Relaxed point defects in La2Ru3Ge5 (Ibam)

Each is one defect in a periodic cell, named by the atoms that it adds and removes. Nearby atoms may have rearranged, and its site needn't be the most stable one. Unless it was free, the lattice is the bulk crystal's, which may come from another functional.

One La vacancy (Ge30La11Ru18), relaxed in r2SCAN:
59
Lattice="-10.0302 0 0 5.0151 6.2785 8.8938 20.0605 0 -17.7877" pbc="T T T"
Ru 10.04 0.02 -16.307
La 12.719 1.738 -14.86
Ru 15.992 1.834 -14.856
Ge 18.387 1.166 -14.822
Ge 15.029 0.02 -13.365
Ge 20.065 2.644 -13.31
Ge 11.723 1.18 -11.868
La 17.366 1.702 -11.861
Ru 14.125 1.836 -11.868
Ru 10.056 0.014 -10.376
Ge 10.034 2.626 -10.373
Ge 15.051 3.625 -10.381
Ge 8.249 0.839 -8.894
La 12.767 1.706 -8.894
Ru 5.983 1.817 -8.894
Ru 10.972 4.425 -8.894
La 17.74 4.563 -8.894
Ge 13.372 5.117 -8.894
Ru 0.025 0.014 -7.411
Ge 10.034 2.626 -7.414
Ge 15.051 3.625 -7.407
Ge 20.071 6.272 -7.416
Ge 1.693 1.18 -5.92
La 7.336 1.702 -5.926
Ru 4.095 1.836 -5.92
Ru 9.072 4.457 -5.936
La 12.358 4.574 -5.912
Ge 16.719 5.138 -5.929
Ge 10.035 2.644 -4.478
Ge 4.999 0.02 -4.423
Ge 4.997 3.641 -4.405
Ru 15.032 6.263 -4.432
Ge -1.673 1.166 -2.966
Ru 10.942 4.468 -3.034
La 7.7 4.593 -2.956
La 2.689 1.738 -2.928
Ru 5.962 1.834 -2.931
Ge 13.324 5.103 -2.841
Ru 0.01 0.02 -1.481
Ge 0.02 2.701 -1.497
Ge 10.119 6.236 -1.462
Ge 4.94 3.643 -1.429
Ge 1.689 1.158 0
La -2.686 1.712 0
Ru 4.068 1.772 0
Ru 9.105 4.456 0
Ge 6.714 5.136 0
Ge 4.94 3.643 1.429
Ge 0.02 2.701 1.497
Ge 10.119 6.236 1.462
Ge 3.294 5.103 2.841
Ru 0.912 4.468 3.034
La -2.331 4.593 2.956
Ge -5.033 3.641 4.405
Ru 5.002 6.263 4.432
Ru -0.958 4.457 5.936
La 2.328 4.574 5.912
Ge -3.342 5.138 5.929
Ge 0.011 6.272 7.416

One Ru vacancy (Ge30La12Ru17), relaxed in r2SCAN:
59
Lattice="-10.0302 0 0 5.0151 6.2785 8.8938 20.0605 0 -17.7877" pbc="T T T"
Ru 9.988 0.031 -16.321
Ge 15.045 0.023 -16.317
Ge 18.403 1.181 -14.774
La 12.722 1.697 -14.848
Ru 16.005 1.8 -14.734
Ge 20.069 2.785 -13.334
Ge 11.728 1.18 -11.917
Ru 14.12 1.821 -11.928
La 7.34 1.686 -11.813
Ge 4.962 0.008 -10.508
Ge 10.057 2.619 -10.354
Ge 15.019 3.577 -10.292
Ge 8.493 1.102 -8.894
La 12.79 1.69 -8.894
Ru 10.943 4.453 -8.894
La 17.698 4.551 -8.894
Ge 13.347 5.086 -8.894
Ge 15.019 3.577 -7.495
Ge 10.057 2.619 -7.433
Ge 4.962 0.008 -7.279
Ru 9.034 4.448 -6.116
La 7.34 1.686 -5.975
Ge 16.686 5.125 -5.99
Ge 1.698 1.18 -5.871
Ru 4.09 1.821 -5.86
La 12.356 4.58 -5.926
Ge 10.038 2.785 -4.453
Ge 10.028 6.18 -4.473
Ru 15.072 6.257 -4.454
Ge 4.992 3.63 -4.44
Ru 5.975 1.8 -3.054
Ge -1.658 1.181 -3.013
La 7.707 4.552 -3.032
Ge 13.423 5.115 -2.951
La 2.691 1.697 -2.94
Ru 11.04 4.465 -2.799
Ge -5.015 0.023 -1.471
Ru -0.042 0.031 -1.466
Ge 0.005 2.655 -1.456
Ge 5.072 3.581 -1.489
Ru 15.147 6.258 -1.496
Ge 1.674 1.145 0
La -2.696 1.698 0
Ru 4.051 1.846 0
La 2.407 4.574 0
Ru 9.194 4.562 0
Ge 6.77 5.081 0
Ge 0.005 2.655 1.456
Ge 5.072 3.581 1.489
Ru 5.117 6.258 1.496
Ru 1.01 4.465 2.799
La -2.323 4.552 3.032
Ge 3.393 5.115 2.951
Ge -5.039 3.63 4.44
Ge -0.003 6.18 4.473
Ru 5.042 6.257 4.454
La 2.326 4.58 5.926
Ge -3.375 5.125 5.99
Ru -0.996 4.448 6.116

One Ge vacancy (Ge29La12Ru18), relaxed in r2SCAN:
59
Lattice="-10.0302 0 0 5.0151 6.2785 8.8938 20.0605 0 -17.7877" pbc="T T T"
Ru 10.03 0 -16.305
Ge 18.386 1.137 -14.825
La 12.797 1.687 -14.842
Ru 16.027 1.849 -14.623
Ge 20.075 2.642 -13.359
Ru 10.03 0 -13.341
Ge 15.045 0 -13.347
Ge 11.73 1.159 -11.877
La 17.37 1.707 -11.839
Ru 14.113 1.845 -11.833
Ge 5.015 0 -10.369
Ru 10.03 0 -10.384
Ge 10.032 2.627 -10.415
Ge 15.06 3.636 -10.358
Ru 11.012 4.429 -9.094
Ge 8.374 1.168 -8.855
La 12.701 1.716 -8.889
Ru 5.976 1.829 -8.891
La 17.812 4.592 -8.874
Ge 13.37 5.142 -8.892
Ru 0 0 -7.412
Ge 5.015 0 -7.412
Ge 10.03 2.822 -7.412
Ge 15.045 3.629 -7.412
Ge 1.656 1.168 -5.968
La 7.36 1.716 -5.934
Ru 4.054 1.829 -5.932
La 12.278 4.592 -5.949
Ge 16.72 5.142 -5.931
Ru 9.048 4.429 -5.729
Ge 5.015 0 -4.454
Ge 5.001 3.636 -4.465
Ru 0 0 -4.439
Ge 10.028 2.627 -4.409
La 2.69 1.707 -2.984
Ru 5.947 1.845 -2.99
Ge 13.345 5.119 -2.983
Ge -1.7 1.159 -2.946
Ru 10.962 4.434 -2.939
La 7.705 4.571 -2.945
Ge -5.015 0 -1.476
Ru 0 0 -1.483
Ge -0.015 2.642 -1.464
Ge 5.013 3.651 -1.521
Ru 4.033 1.849 -0.2
Ge 1.675 1.137 0.002
La -2.767 1.687 0.019
Ru 9.069 4.45 0.003
La 2.345 4.563 0.005
Ge 6.671 5.11 0.039
Ge 0 2.65 1.482
Ge 5.015 3.457 1.482
Ge 3.359 5.11 2.925
Ru 0.961 4.45 2.962
La -2.345 4.563 2.96
Ge -5.013 3.651 4.485
Ru -0.932 4.434 5.904
La 2.325 4.571 5.909
Ge -3.315 5.119 5.948
